Relaxed structures from a DFT study of AlMe2Cl adsorbed on Si0.5Ge0.5(100)-(2×1), with one Cl on each dimer atom

They can include metastable forms and reference structures, such as a clean host or a free molecule. Learned potentials proposed many of the starting structures, and made any amorphous part.

A slab (AlC2Cl9Ge28H22Si28), relaxed in r2SCAN+rVV10 with the first 32 atoms held:
90
Lattice="11.0667 0 0 0 11.0667 0 0 0 32" pbc="T T F"
H 3.596 0.844 5.008
H 9.13 0.837 5.006
H 4.705 1.918 5.013
H 10.255 1.961 5.027
H 0.814 3.579 5.035
H 6.37 3.603 5.013
H 1.926 4.693 5.019
H 7.489 4.716 5.039
H 9.122 6.337 5.039
H 3.593 6.367 5
H 4.722 7.495 5.027
H 10.248 7.492 5.04
H 0.82 9.111 5.042
H 6.348 9.117 5.04
H 1.931 10.231 5.012
H 7.464 10.232 5.009
Ge 2.767 0 5.954
Ge 8.3 0 5.954
Si 0 2.767 5.954
Ge 5.533 2.767 5.954
Ge 2.767 5.533 5.954
Si 8.3 5.533 5.954
Si 0 8.3 5.954
Si 5.533 8.3 5.954
Si 1.383 1.383 7.337
Ge 6.917 1.383 7.337
Si 4.15 4.15 7.337
Ge 9.683 4.15 7.337
Si 1.383 6.917 7.337
Si 6.917 6.917 7.337
Ge 4.15 9.683 7.337
Ge 9.683 9.683 7.337
Si 2.73 2.803 8.671
Si 0.054 5.512 8.694
Ge 5.539 5.527 8.72
Ge 2.756 8.272 8.731
Si 8.257 8.308 8.68
Si 5.546 11.053 8.712
Ge 11.059 0.048 8.755
Ge 8.325 2.745 8.781
Ge 4.123 1.391 10.001
Ge 9.665 6.901 9.968
Si 1.394 9.694 10.035
Si 1.372 4.123 10.123
Si 6.936 4.161 10.076
Si 9.703 1.403 10.22
Ge 4.167 6.915 10.21
Ge 6.904 9.675 10.161
Ge 11.053 8.322 11.348
Si 2.761 11.04 11.346
Ge 5.543 2.775 11.413
Si 8.296 5.551 11.356
Ge 8.32 0.012 11.637
Si 0.028 2.77 11.558
Ge 2.739 5.48 11.603
Si 5.54 8.305 11.622
Si 1.424 1.275 12.785
Si 6.982 6.843 12.823
Si 4.094 9.767 12.82
Ge 9.651 4.24 12.851
Ge 1.295 6.964 12.899
Si 9.771 9.63 12.877
Ge 6.831 1.436 13.004
Ge 4.237 4.112 12.99
Ge 3.257 2.149 14.073
Si 10.551 6.051 14.133
Ge 8.819 7.785 14.072
Ge 2.247 8.871 14.075
Si 0.483 10.59 14.061
Si 5.018 0.381 14.172
Ge 7.798 3.357 14.193
Si 6.054 5.151 14.176
Cl 2.079 2.816 15.884
Cl 5.528 6.082 15.92
Cl 5.542 10.574 15.939
Cl 0.001 11.042 16
Cl 8.686 2.831 16.091
Cl 11.011 5.658 16.087
Cl 8.364 8.318 16.117
Cl 2.67 8.399 16.144
Cl 5.372 2.799 16.616
H 3.105 5.392 17.734
Al 3.554 2.872 17.827
H 3.189 0.339 17.947
C 3.135 4.637 18.524
C 3.158 1.164 18.664
H 2.165 4.651 19.03
H 2.166 1.159 19.125
H 3.882 4.965 19.253
H 3.879 0.929 19.452

A slab (AlC2Cl9Ge28H22Si28), relaxed in r2SCAN+rVV10 with the first 32 atoms held:
90
Lattice="11.0667 0 0 0 11.0667 0 0 0 32" pbc="T T F"
H 3.596 0.844 5.008
H 9.13 0.837 5.006
H 4.705 1.918 5.013
H 10.255 1.961 5.027
H 0.814 3.579 5.035
H 6.37 3.603 5.013
H 1.926 4.693 5.019
H 7.489 4.716 5.039
H 9.122 6.337 5.039
H 3.593 6.367 5
H 4.722 7.495 5.027
H 10.248 7.492 5.04
H 0.82 9.111 5.042
H 6.348 9.117 5.04
H 1.931 10.231 5.012
H 7.464 10.232 5.009
Ge 2.767 0 5.954
Ge 8.3 0 5.954
Si 0 2.767 5.954
Ge 5.533 2.767 5.954
Ge 2.767 5.533 5.954
Si 8.3 5.533 5.954
Si 0 8.3 5.954
Si 5.533 8.3 5.954
Si 1.383 1.383 7.337
Ge 6.917 1.383 7.337
Si 4.15 4.15 7.337
Ge 9.683 4.15 7.337
Si 1.383 6.917 7.337
Si 6.917 6.917 7.337
Ge 4.15 9.683 7.337
Ge 9.683 9.683 7.337
Si 2.725 2.804 8.669
Si 0.048 5.513 8.696
Ge 5.536 5.533 8.719
Ge 2.754 8.28 8.734
Si 8.258 8.302 8.682
Si 5.545 11.049 8.71
Ge 0.001 0.044 8.758
Ge 8.331 2.743 8.779
Ge 4.114 1.383 9.988
Ge 9.66 6.895 9.984
Si 1.365 4.126 10.122
Si 6.936 4.16 10.062
Si 1.404 9.703 10.058
Si 9.713 1.403 10.218
Ge 4.162 6.923 10.211
Ge 6.903 9.665 10.155
Ge 5.536 2.772 11.371
Si 8.283 5.536 11.371
Ge 11.059 8.317 11.358
Si 2.77 11.057 11.378
Si 0.032 2.769 11.568
Ge 2.727 5.492 11.592
Si 5.536 8.31 11.63
Ge 8.331 11.064 11.613
Si 1.432 1.298 12.823
Si 6.965 6.838 12.838
Ge 6.83 1.417 12.935
Ge 4.22 4.101 12.934
Ge 9.648 4.229 12.869
Ge 1.294 6.967 12.921
Si 9.781 9.633 12.879
Si 4.104 9.771 12.854
Ge 8.825 7.772 14.048
Si 5.007 0.453 14.139
Ge 3.264 2.189 14.112
Ge 7.759 3.323 14.147
Si 6.035 5.097 14.134
Ge 2.25 8.881 14.098
Si 0.481 10.609 14.078
Si 10.563 6.023 14.166
Cl 11.033 0.064 15.989
Cl 5.544 5.649 16.035
Cl 8.08 8.515 15.999
Cl 2.704 2.69 16.136
Cl 11.046 5.509 16.075
Cl 2.759 8.398 16.142
Cl 5.457 11.033 16.073
Cl 8.279 2.819 16.174
H 0.035 8.161 17.63
Cl 8.298 5.812 18.47
Al 8.696 7.906 18.492
C 10.572 8.411 18.552
H 6.257 8.713 18.625
H 10.71 9.48 18.729
H 7.362 10.09 18.751
C 7.212 9.045 19.037
H 0.019 7.876 19.357
H 7.112 9.024 20.127

A slab (AlC2Cl9Ge28H22Si28), relaxed in r2SCAN+rVV10 with the first 32 atoms held:
90
Lattice="11.0667 0 0 0 11.0667 0 0 0 32" pbc="T T F"
H 3.596 0.844 5.008
H 9.13 0.837 5.006
H 4.705 1.918 5.013
H 10.255 1.961 5.027
H 0.814 3.579 5.035
H 6.37 3.603 5.013
H 1.926 4.693 5.019
H 7.489 4.716 5.039
H 9.122 6.337 5.039
H 3.593 6.367 5
H 4.722 7.495 5.027
H 10.248 7.492 5.04
H 0.82 9.111 5.042
H 6.348 9.117 5.04
H 1.931 10.231 5.012
H 7.464 10.232 5.009
Ge 2.767 0 5.954
Ge 8.3 0 5.954
Si 0 2.767 5.954
Ge 5.533 2.767 5.954
Ge 2.767 5.533 5.954
Si 8.3 5.533 5.954
Si 0 8.3 5.954
Si 5.533 8.3 5.954
Si 1.383 1.383 7.337
Ge 6.917 1.383 7.337
Si 4.15 4.15 7.337
Ge 9.683 4.15 7.337
Si 1.383 6.917 7.337
Si 6.917 6.917 7.337
Ge 4.15 9.683 7.337
Ge 9.683 9.683 7.337
Si 2.724 2.809 8.672
Si 0.054 5.512 8.699
Ge 5.529 5.531 8.716
Ge 2.752 8.273 8.733
Si 8.265 8.296 8.681
Si 5.542 11.054 8.709
Ge 0.007 0.04 8.754
Ge 8.326 2.749 8.777
Ge 4.115 1.394 9.993
Ge 9.675 6.897 9.989
Si 1.379 4.138 10.137
Si 6.925 4.165 10.063
Si 1.4 9.689 10.058
Ge 6.896 9.658 10.139
Si 9.73 1.418 10.197
Ge 4.133 6.892 10.215
Ge 5.508 2.807 11.393
Si 8.286 5.537 11.357
Ge 0.017 8.297 11.384
Si 2.77 11.05 11.364
Ge 8.346 0.005 11.553
Si 0.045 2.784 11.569
Si 5.513 8.286 11.591
Ge 2.709 5.488 11.67
Si 1.437 1.292 12.818
Si 6.95 6.846 12.795
Si 4.091 9.732 12.819
Si 9.771 9.655 12.828
Ge 6.861 1.416 12.863
Ge 9.661 4.245 12.865
Ge 1.273 6.959 13.031
Ge 4.221 4.118 13.051
Ge 8.746 7.862 14.008
Si 5.101 0.368 14.054
Ge 3.345 2.072 14.073
Ge 7.783 3.295 14.108
Si 6.116 5.102 14.144
Ge 2.233 8.922 14.131
Si 0.447 10.623 14.058
Si 10.423 6.101 14.177
Cl 2.541 5.189 15.568
Cl 10.928 0.1 15.945
Cl 8.203 8.498 16.003
Cl 5.646 10.931 15.957
Cl 5.91 5.714 16.077
Cl 8.248 2.753 16.151
Cl 10.405 5.725 16.182
Cl 2.751 8.675 16.214
Cl 2.887 1.927 16.285
Al 2.488 4.025 17.436
H 0.029 3.218 17.465
H 4.971 3.846 18.125
C 0.755 3.577 18.197
C 4.058 4.257 18.56
H 0.299 4.416 18.73
H 4.251 5.313 18.769
H 0.903 2.78 18.934
H 3.902 3.762 19.523

A slab (AlC2Cl9Ge28H22Si28), relaxed in r2SCAN+rVV10 with the first 32 atoms held:
90
Lattice="11.0667 0 0 0 11.0667 0 0 0 32" pbc="T T F"
H 3.596 0.844 5.008
H 9.13 0.837 5.006
H 4.705 1.918 5.013
H 10.255 1.961 5.027
H 0.814 3.579 5.035
H 6.37 3.603 5.013
H 1.926 4.693 5.019
H 7.489 4.716 5.039
H 9.122 6.337 5.039
H 3.593 6.367 5
H 4.722 7.495 5.027
H 10.248 7.492 5.04
H 0.82 9.111 5.042
H 6.348 9.117 5.04
H 1.931 10.231 5.012
H 7.464 10.232 5.009
Ge 2.767 0 5.954
Ge 8.3 0 5.954
Si 0 2.767 5.954
Ge 5.533 2.767 5.954
Ge 2.767 5.533 5.954
Si 8.3 5.533 5.954
Si 0 8.3 5.954
Si 5.533 8.3 5.954
Si 1.383 1.383 7.337
Ge 6.917 1.383 7.337
Si 4.15 4.15 7.337
Ge 9.683 4.15 7.337
Si 1.383 6.917 7.337
Si 6.917 6.917 7.337
Ge 4.15 9.683 7.337
Ge 9.683 9.683 7.337
Si 2.725 2.804 8.668
Si 0.048 5.513 8.696
Ge 5.537 5.533 8.718
Ge 2.754 8.28 8.734
Si 8.258 8.301 8.681
Si 5.545 11.049 8.709
Ge 0.001 0.044 8.758
Ge 8.331 2.743 8.778
Ge 4.114 1.383 9.988
Ge 9.66 6.896 9.983
Si 1.366 4.127 10.121
Si 6.936 4.16 10.061
Si 1.404 9.703 10.058
Si 9.714 1.404 10.216
Ge 4.161 6.923 10.21
Ge 6.903 9.665 10.155
Ge 5.536 2.773 11.369
Si 8.284 5.535 11.37
Ge 11.059 8.318 11.357
Si 2.771 11.056 11.378
Ge 8.332 -0.001 11.61
Si 0.034 2.769 11.567
Ge 2.728 5.492 11.592
Si 5.534 8.311 11.629
Si 1.435 1.298 12.822
Si 6.965 6.839 12.832
Ge 6.826 1.414 12.931
Ge 4.219 4.099 12.934
Ge 9.652 4.229 12.87
Ge 1.296 6.97 12.92
Si 9.78 9.636 12.875
Si 4.104 9.772 12.856
Ge 8.819 7.779 14.043
Si 5.011 0.448 14.146
Ge 3.266 2.185 14.115
Ge 7.758 3.321 14.137
Si 6.038 5.097 14.127
Ge 2.248 8.882 14.101
Si 0.48 10.61 14.076
Si 10.555 6.038 14.156
Cl 11.037 0.066 15.986
Cl 5.553 5.653 16.034
Cl 8.108 8.472 16.009
Cl 2.698 2.702 16.133
Cl 11.009 5.572 16.093
Cl 2.739 8.397 16.146
Cl 5.476 11.013 16.068
Cl 8.277 2.818 16.169
H 8.216 5.462 17.561
H 11.047 8.346 18.01
C 8.388 5.837 18.573
Al 8.619 7.766 18.603
H 10.21 9.771 18.636
C 10.32 8.691 18.752
H 9.267 5.313 18.957
Cl 6.867 8.904 19.042
H 7.527 5.531 19.172
H 10.765 8.513 19.737

A slab (AlC2Cl9Ge28H22Si28), relaxed in r2SCAN+rVV10 with the first 32 atoms held:
90
Lattice="11.0667 0 0 0 11.0667 0 0 0 32" pbc="T T F"
H 3.596 0.844 5.008
H 9.13 0.837 5.006
H 4.705 1.918 5.013
H 10.255 1.961 5.027
H 0.814 3.579 5.035
H 6.37 3.603 5.013
H 1.926 4.693 5.019
H 7.489 4.716 5.039
H 9.122 6.337 5.039
H 3.593 6.367 5
H 4.722 7.495 5.027
H 10.248 7.492 5.04
H 0.82 9.111 5.042
H 6.348 9.117 5.04
H 1.931 10.231 5.012
H 7.464 10.232 5.009
Ge 2.767 0 5.954
Ge 8.3 0 5.954
Si 0 2.767 5.954
Ge 5.533 2.767 5.954
Ge 2.767 5.533 5.954
Si 8.3 5.533 5.954
Si 0 8.3 5.954
Si 5.533 8.3 5.954
Si 1.383 1.383 7.337
Ge 6.917 1.383 7.337
Si 4.15 4.15 7.337
Ge 9.683 4.15 7.337
Si 1.383 6.917 7.337
Si 6.917 6.917 7.337
Ge 4.15 9.683 7.337
Ge 9.683 9.683 7.337
Si 2.725 2.805 8.668
Si 0.047 5.513 8.696
Ge 5.536 5.533 8.716
Ge 2.754 8.28 8.736
Si 8.259 8.301 8.682
Si 5.545 11.048 8.71
Ge 0.001 0.044 8.756
Ge 8.331 2.742 8.781
Ge 4.113 1.384 9.988
Ge 9.662 6.897 9.985
Si 1.365 4.125 10.12
Si 6.937 4.165 10.061
Si 1.399 9.702 10.057
Si 9.714 1.399 10.217
Ge 4.165 6.922 10.21
Ge 6.904 9.666 10.155
Ge 5.536 2.777 11.368
Si 8.281 5.543 11.371
Ge 11.053 8.322 11.361
Si 2.766 11.057 11.374
Si 0.033 2.768 11.566
Ge 2.726 5.492 11.59
Si 5.542 8.304 11.63
Ge 8.341 11.054 11.614
Si 1.43 1.295 12.826
Si 6.991 6.857 12.848
Si 4.103 9.766 12.841
Ge 6.835 1.415 12.921
Ge 4.216 4.1 12.937
Ge 9.653 4.233 12.86
Ge 1.29 6.964 12.915
Si 9.76 9.602 12.896
Si 5.014 0.446 14.117
Ge 3.267 2.18 14.113
Ge 7.76 3.327 14.127
Si 6.044 5.103 14.107
Si 10.522 6.064 14.132
Ge 8.79 7.797 14.147
Ge 2.247 8.878 14.088
Si 0.47 10.598 14.065
Cl 11.015 0.03 15.99
Cl 5.594 5.669 16.031
C 8.346 8.234 16.016
H 7.534 8.963 16.021
Cl 5.505 10.993 16.04
Cl 2.713 2.675 16.145
Cl 10.979 5.577 16.079
Cl 2.756 8.403 16.138
Cl 8.262 2.849 16.177
H 8.044 7.307 16.504
H 9.249 8.651 16.465
Cl 8.309 10.833 18.581
Cl 5.816 8.309 18.653
Al 7.854 8.794 18.777
H 10.164 7.756 18.942
H 8.916 6.499 18.996
C 9.174 7.506 19.329
H 9.25 7.478 20.42

A slab (AlC2Cl9Ge28H22Si28), relaxed in r2SCAN+rVV10 with the first 32 atoms held:
90
Lattice="11.0667 0 0 0 11.0667 0 0 0 32" pbc="T T F"
H 3.596 0.844 5.008
H 9.13 0.837 5.006
H 4.705 1.918 5.013
H 10.255 1.961 5.027
H 0.814 3.579 5.035
H 6.37 3.603 5.013
H 1.926 4.693 5.019
H 7.489 4.716 5.039
H 9.122 6.337 5.039
H 3.593 6.367 5
H 4.722 7.495 5.027
H 10.248 7.492 5.04
H 0.82 9.111 5.042
H 6.348 9.117 5.04
H 1.931 10.231 5.012
H 7.464 10.232 5.009
Ge 2.767 0 5.954
Ge 8.3 0 5.954
Si 0 2.767 5.954
Ge 5.533 2.767 5.954
Ge 2.767 5.533 5.954
Si 8.3 5.533 5.954
Si 0 8.3 5.954
Si 5.533 8.3 5.954
Si 1.383 1.383 7.337
Ge 6.917 1.383 7.337
Si 4.15 4.15 7.337
Ge 9.683 4.15 7.337
Si 1.383 6.917 7.337
Si 6.917 6.917 7.337
Ge 4.15 9.683 7.337
Ge 9.683 9.683 7.337
Si 2.724 2.813 8.666
Si 0.057 5.514 8.7
Ge 5.526 5.537 8.714
Ge 2.753 8.275 8.738
Si 8.267 8.296 8.681
Si 5.542 11.05 8.709
Ge 0.007 0.034 8.755
Ge 8.324 2.748 8.778
Ge 4.113 1.397 9.983
Ge 9.674 6.894 9.992
Si 1.39 4.148 10.134
Si 6.917 4.165 10.055
Ge 6.893 9.648 10.141
Si 1.4 9.688 10.068
Si 9.724 1.405 10.194
Ge 4.144 6.908 10.223
Si 8.268 5.542 11.35
Ge 5.503 2.805 11.381
Ge 0.017 8.291 11.402
Si 2.767 11.065 11.361
Si 0.05 2.778 11.535
Si 5.532 8.281 11.624
Ge 8.333 11.056 11.557
Ge 2.75 5.483 11.672
Si 1.449 1.329 12.807
Ge 6.838 1.405 12.849
Ge 9.65 4.219 12.803
Si 6.953 6.813 12.843
Si 9.753 9.638 12.848
Si 4.111 9.771 12.822
Ge 4.263 4.117 13.048
Ge 1.289 6.927 13.044
Ge 8.777 7.811 14.044
Ge 2.193 8.976 14.036
Si 0.414 10.676 14.027
Si 5.06 0.433 14.088
Ge 3.298 2.143 14.138
Ge 7.781 3.279 14.063
Si 6.127 5.08 14.227
Si 10.444 6.02 14.151
Cl 2.823 5.792 15.775
Cl 10.937 0.096 15.939
C 6.078 5.485 16.044
Cl 5.658 10.997 15.979
Cl 8.287 2.661 16.083
Cl 10.54 5.408 16.097
Cl 8.25 8.356 16.077
Cl 2.753 2.344 16.222
H 5.607 6.445 16.238
Cl 2.772 9.124 16.244
H 7.107 5.521 16.412
H 5.538 4.713 16.595
Al 2.616 7.109 17.485
H 0.138 7.659 17.832
C 0.953 7.277 18.449
Cl 4.409 7.228 18.602
H 0.623 6.329 18.881
H 1.103 7.976 19.277

A slab (AlC2Cl9Ge28H22Si28), relaxed in r2SCAN+rVV10 with the first 32 atoms held:
90
Lattice="11.0667 0 0 0 11.0667 0 0 0 32" pbc="T T F"
H 3.596 0.844 5.008
H 9.13 0.837 5.006
H 4.705 1.918 5.013
H 10.255 1.961 5.027
H 0.814 3.579 5.035
H 6.37 3.603 5.013
H 1.926 4.693 5.019
H 7.489 4.716 5.039
H 9.122 6.337 5.039
H 3.593 6.367 5
H 4.722 7.495 5.027
H 10.248 7.492 5.04
H 0.82 9.111 5.042
H 6.348 9.117 5.04
H 1.931 10.231 5.012
H 7.464 10.232 5.009
Ge 2.767 0 5.954
Ge 8.3 0 5.954
Si 0 2.767 5.954
Ge 5.533 2.767 5.954
Ge 2.767 5.533 5.954
Si 8.3 5.533 5.954
Si 0 8.3 5.954
Si 5.533 8.3 5.954
Si 1.383 1.383 7.337
Ge 6.917 1.383 7.337
Si 4.15 4.15 7.337
Ge 9.683 4.15 7.337
Si 1.383 6.917 7.337
Si 6.917 6.917 7.337
Ge 4.15 9.683 7.337
Ge 9.683 9.683 7.337
Si 2.729 2.805 8.664
Si 0.045 5.52 8.695
Ge 5.535 5.539 8.721
Ge 2.757 8.279 8.738
Si 8.255 8.297 8.685
Si 5.545 11.037 8.707
Ge 0.006 0.04 8.755
Ge 8.325 2.751 8.777
Ge 4.119 1.377 9.977
Ge 9.654 6.894 9.995
Si 1.386 4.15 10.109
Si 6.94 4.178 10.067
Si 1.41 9.703 10.063
Si 9.708 1.398 10.197
Ge 4.171 6.934 10.224
Ge 6.869 9.627 10.162
Ge 5.532 2.777 11.347
Si 8.266 5.561 11.401
Ge 11.06 8.32 11.364
Si 2.788 11.05 11.383
Si 0.043 2.787 11.507
Ge 2.756 5.502 11.611
Ge 8.309 11.037 11.558
Si 5.529 8.276 11.707
Si 1.428 1.334 12.757
Ge 9.687 4.228 12.814
Si 9.719 9.614 12.848
Ge 6.834 1.392 12.869
Ge 4.263 4.107 12.939
Ge 1.295 6.966 12.948
Si 4.101 9.78 12.926
Si 6.945 6.787 12.957
Ge 7.827 3.267 14.039
Ge 2.115 8.999 14.049
Si 0.359 10.717 13.981
Si 5.008 0.514 14.127
Ge 3.241 2.214 14.074
Si 10.548 6.019 14.146
Ge 8.822 7.769 14.109
Si 6.089 4.971 14.232
Cl 5.032 7.89 15.449
Cl 10.871 0.285 15.845
Cl 5.524 0.214 16.085
Cl 2.675 2.706 16.106
Cl 8.434 2.756 16.064
C 5.774 4.909 16.069
Cl 11.036 5.518 16.066
Cl 8.469 8.327 16.175
H 4.777 5.257 16.318
H 5.867 3.866 16.385
Cl 2.049 8.923 16.362
H 6.514 5.498 16.614
Al 3.959 8.028 17.346
Cl 3.179 6.176 18.024
H 5.742 9.344 18.583
H 4.232 10.248 18.584
C 4.657 9.246 18.672
H 4.436 8.875 19.676
